Relaxed crystal structures

Ba4Nb2O9 (P63/m), relaxed in r2SCAN:
{"group": "P6_3/m", "cell": {"a": 6.089, "c": 16.547}, "sites": [["Ba", "2a", 0, 0, 0.25], ["Ba", "2b", 0, 0, 0], ["Ba", "4f", "1/3", "2/3", 0.1351], ["Nb", "4f", "1/3", "2/3", 0.6591], ["O", "6h", 0.4733, 0.0431, 0.25], ["O", "12i", 0.1101, 0.3553, 0.6088]]}

Ba4Nb2O9 (P321), relaxed in r2SCAN:
{"group": "P321", "cell": {"a": 10.294, "c": 8.469}, "sites": [["Ba", "6g", 0.0196, 0.6749, 0.2571], ["Ba", "3f", 0.3174, 0, 0.5], ["Ba", "3e", 0.3413, 0, 0], ["Nb", "2d", "1/3", "2/3", 0.0734], ["Nb", "2d", "1/3", "2/3", 0.4336], ["Nb", "2c", 0, 0, 0.3218], ["O", "6g", 0.823, 0.5069, 0.0237], ["O", "6g", 0.1727, 0.0114, 0.2268], ["O", "6g", 0.1769, 0.5227, 0.252], ["O", "6g", 0.6794, 0.1758, 0.4708], ["O", "3f", 0.8537, 0, 0.5]]}

Ba4Nb2O9 (P321), relaxed in HSEsol:
{"group": "P321", "cell": {"a": 10.173, "c": 8.378}, "sites": [["Ba", "6g", 0.0199, 0.6748, 0.2573], ["Ba", "3f", 0.3165, 0, 0.5], ["Ba", "3e", 0.3413, 0, 0], ["Nb", "2d", "1/3", "2/3", 0.0736], ["Nb", "2d", "1/3", "2/3", 0.4332], ["Nb", "2c", 0, 0, 0.322], ["O", "6g", 0.8233, 0.5073, 0.0234], ["O", "6g", 0.1728, 0.0107, 0.2271], ["O", "6g", 0.1771, 0.523, 0.2521], ["O", "6g", 0.6804, 0.1759, 0.4713], ["O", "3f", 0.8538, 0, 0.5]]}

BiNbO4 (Pnna), relaxed in r2SCAN:
{"group": "Pnna", "cell": {"a": 5.71, "b": 11.728, "c": 5.016}, "sites": [["Bi", "4c", 0.25, 0, 0.2183], ["Nb", "4d", 0.6511, 0.25, 0.25], ["O", "8e", 0.0826, 0.0985, 0.914], ["O", "8e", 0.1429, 0.6943, 0.0041]]}

LiMgNbO4 (P4322), relaxed in r2SCAN:
{"group": "P4_322", "cell": {"a": 6.104, "c": 8.38}, "sites": [["Li", "4a", 0, 0.2183, 0], ["Mg", "4c", 0.2569, 0.2569, 0.625], ["Nb", "4b", 0.5, 0.2156, 0], ["O", "8d", 0.0198, 0.2645, 0.2547], ["O", "8d", 0.2672, 0.4838, 0.0165]]}
